Relaxed structures from a DFT study of trimethyl(pyrrolidino)silane adsorbed on amorphous SiO2 with 4.1 OH per nm²

They can include metastable forms and reference structures, such as a clean host or a free molecule. Learned potentials proposed many of the starting structures, and made any amorphous part.

A slab (C7H29NO60Si30), relaxed in r2SCAN+rVV10 with the first 34 atoms held:
127
Lattice="12.0481 0 0 -0.1842 12.0409 0 0 0 35" pbc="T T F"
H 6.495 8.504 5
H 1.397 2.37 5.221
H 5.891 4.253 5.189
H 11.44 11.547 5.236
O 0.269 11.591 5.618
O 0.771 2.226 5.933
O 8.161 3.645 6.092
H 10.633 4.226 6.212
Si 6.606 3.958 6.436
Si 6.571 8.685 6.449
Si 0.771 0.764 6.654
O 7.192 10.182 6.744
H 2.94 4.14 6.884
Si 9.444 3.98 7.027
O 5.941 2.668 7.147
O 7.549 7.546 7.092
O 5.076 8.57 7.086
O 2.237 0.405 7.21
O 6.488 5.182 7.481
O 9.145 0.083 7.704
O 11.695 0.874 7.784
O 9.067 5.368 7.81
O 3.884 10.753 7.875
O 9.703 2.679 7.951
Si 7.654 6.183 7.968
Si 7.948 10.878 8
Si 3.326 0.06 8.346
Si 10.2 1.178 8.301
Si 4.285 9.267 8.312
O 8.806 9.659 8.647
O 2.967 8.441 8.835
O 6.863 11.426 9.101
O 5.329 9.28 9.562
O 2.308 11.819 9.685
Si 3.016 4.297 8.33
O 3.035 5.894 8.45
O 4.475 1.16 8.66
Si 5.367 2.513 8.668
O 4.379 3.738 8.992
O 1.798 3.614 9.159
O 7.326 6.42 9.537
Si 2.856 7.017 9.565
O 6.537 2.624 9.799
O 10.355 1.099 9.903
Si 9.201 9.471 10.21
O 1.405 6.773 10.253
O 10.691 10 10.461
O 11.735 3.272 10.581
O 4.134 7.029 10.578
Si 1.303 3.322 10.676
O 9.007 7.961 10.717
Si 7.111 11.489 10.705
O 9.048 3.176 10.795
Si 10.457 2.354 10.933
Si 4.966 8.398 10.911
O 7.967 0.861 11.032
Si 7.609 2.434 11.006
Si 7.665 7.077 10.969
Si 2.015 0.293 11.139
O 8.181 10.357 11.101
O 1.968 1.926 11.209
O 0.335 11.803 11.372
O 6.41 7.984 11.498
O 1.703 4.584 11.651
Si 1.176 6.133 11.73
O 5.873 11.324 11.733
O 3.98 9.263 11.848
Si 11.427 10.58 11.776
O 7.963 6.036 12.163
O 11.725 6.164 12.347
O 0.243 9.329 12.319
O 2.776 11.637 12.262
O 10.723 1.803 12.423
O 7.099 2.759 12.507
O 1.975 7.204 12.676
O 10.335 11.197 12.823
Si 3.378 10.288 12.947
Si 1.176 8.478 13.334
Si 5.956 11.277 13.385
Si 10.27 0.645 13.46
H 8.004 10.368 13.481
Si 8.309 6.399 13.722
O 9.743 7.17 13.749
O 8.725 0.96 13.796
Si 7.359 1.861 13.864
Si 11.244 6.594 13.87
O 2.282 9.519 13.868
O 7.129 10.257 13.871
O 4.573 10.679 13.942
O 6.209 0.732 13.96
H 0.925 2.754 13.992
H 2.677 2.758 14.228
H 7.024 8.202 14.176
H 2.385 5.572 14.409
O 7.154 7.274 14.418
O 0.175 7.798 14.412
O 8.508 5.023 14.575
H 1.728 1.336 14.665
C 1.728 2.428 14.658
O 11.17 0.637 14.799
H 9.424 4.912 14.893
O 11.279 5.343 14.881
H 7.623 3.688 15.053
O 7.277 2.779 15.168
H 11.076 1.361 15.421
H 0.13 5.132 15.392
H 3.471 4.726 15.505
C 2.626 5.423 15.461
H 2.385 7.547 15.811
H 4.04 6.976 16.05
N 1.443 4.867 16.198
C 2.989 6.717 16.181
Si 1.503 3.105 16.375
H 11.065 2.971 16.584
H 3.882 2.866 17.074
C 11.925 2.615 17.162
H 11.853 1.532 17.29
H 0.457 6.375 17.318
C 1.283 5.667 17.448
C 2.909 2.586 17.486
H 2.912 1.498 17.598
C 2.602 6.41 17.624
H 3.346 5.754 18.085
H 11.823 3.049 18.159
H 2.499 7.301 18.245
H 1.039 5.026 18.298
H 2.826 3.018 18.485

A slab (C7H29NO60Si30), relaxed in r2SCAN+rVV10 with the first 34 atoms held:
127
Lattice="12.0481 0 0 -0.1842 12.0409 0 0 0 35" pbc="T T F"
H 6.495 8.504 5
H 1.397 2.37 5.221
H 5.891 4.253 5.189
H 11.44 11.547 5.236
O 0.269 11.591 5.618
O 0.771 2.226 5.933
O 8.161 3.645 6.092
H 10.633 4.226 6.212
Si 6.606 3.958 6.436
Si 6.571 8.685 6.449
Si 0.771 0.764 6.654
O 7.192 10.182 6.744
H 2.94 4.14 6.884
Si 9.444 3.98 7.027
O 5.941 2.668 7.147
O 7.549 7.546 7.092
O 5.076 8.57 7.086
O 2.237 0.405 7.21
O 6.488 5.182 7.481
O 9.145 0.083 7.704
O 11.695 0.874 7.784
O 9.067 5.368 7.81
O 3.884 10.753 7.875
O 9.703 2.679 7.951
Si 7.654 6.183 7.968
Si 7.948 10.878 8
Si 3.326 0.06 8.346
Si 10.2 1.178 8.301
Si 4.285 9.267 8.312
O 8.806 9.659 8.647
O 2.967 8.441 8.835
O 6.863 11.426 9.101
O 5.329 9.28 9.562
O 2.308 11.819 9.685
Si 3.026 4.299 8.326
O 3.063 5.896 8.438
O 4.475 1.158 8.66
Si 5.368 2.509 8.667
O 4.383 3.734 8.995
O 1.803 3.62 9.148
O 7.315 6.421 9.533
Si 2.865 7.013 9.556
O 6.539 2.614 9.796
O 10.352 1.102 9.904
O 1.41 6.761 10.222
Si 9.186 9.466 10.216
O 11.728 3.281 10.548
O 10.668 10.003 10.493
O 4.135 7.03 10.578
Si 1.295 3.324 10.659
O 8.996 7.955 10.713
Si 7.102 11.494 10.706
O 9.042 3.179 10.794
Si 10.455 2.367 10.923
Si 4.967 8.397 10.912
O 7.975 0.858 11.036
Si 7.608 2.431 11.005
Si 7.66 7.065 10.97
Si 1.997 0.286 11.133
O 8.159 10.349 11.108
O 1.948 1.921 11.194
O 0.317 11.797 11.367
O 6.408 7.979 11.504
O 1.688 4.582 11.641
Si 1.154 6.134 11.7
O 5.858 11.35 11.731
Si 11.411 10.582 11.802
O 3.986 9.264 11.856
O 7.954 6.012 12.148
O 11.699 6.205 12.273
O 2.743 11.622 12.266
O 10.74 1.83 12.416
O 0.216 9.338 12.369
O 7.085 2.754 12.501
O 1.964 7.196 12.651
O 10.34 11.224 12.867
Si 3.358 10.276 12.951
Si 1.154 8.443 13.347
H 7.937 10.291 13.367
Si 5.937 11.29 13.383
Si 10.279 0.697 13.462
Si 8.334 6.344 13.712
O 9.73 7.183 13.71
O 8.736 0.997 13.806
H 2.986 2.295 13.825
H 1.323 2.89 13.787
Si 11.217 6.524 13.837
Si 7.356 1.879 13.869
O 2.274 9.486 13.873
O 7.107 10.264 13.858
O 4.545 10.708 13.943
O 6.214 0.739 13.976
H 6.966 8.069 14.186
H 2.854 5.804 14.326
C 2.113 2.518 14.443
O 7.149 7.157 14.448
O 0.172 7.726 14.413
O 8.606 4.964 14.53
H 4.364 4.946 14.606
H 9.589 4.869 14.714
O 11.219 5.229 14.737
O 11.198 0.848 14.799
H 1.764 1.583 14.883
H 7.691 3.692 15.045
C 3.429 5.263 15.078
O 7.248 2.818 15.158
H 11.376 0.034 15.273
H 0.265 4.711 15.564
Si 2.551 3.771 15.73
H 3.696 5.963 15.873
H 11.801 2.6 16.372
N 0.931 4.361 16.379
H 4.492 2.756 16.767
H 1.233 6.418 16.766
C 3.498 3.019 17.144
C 0.109 3.335 17.093
H 10.167 4.177 17.113
C 0.976 5.518 17.323
H 11.008 6.292 17.422
H 3.044 2.104 17.527
H 0.742 2.842 17.834
C 11.042 4.143 17.76
C 11.624 5.564 17.946
H 3.646 3.711 17.976
H 1.747 5.327 18.074
H 10.743 3.686 18.703
H 11.678 5.859 18.994
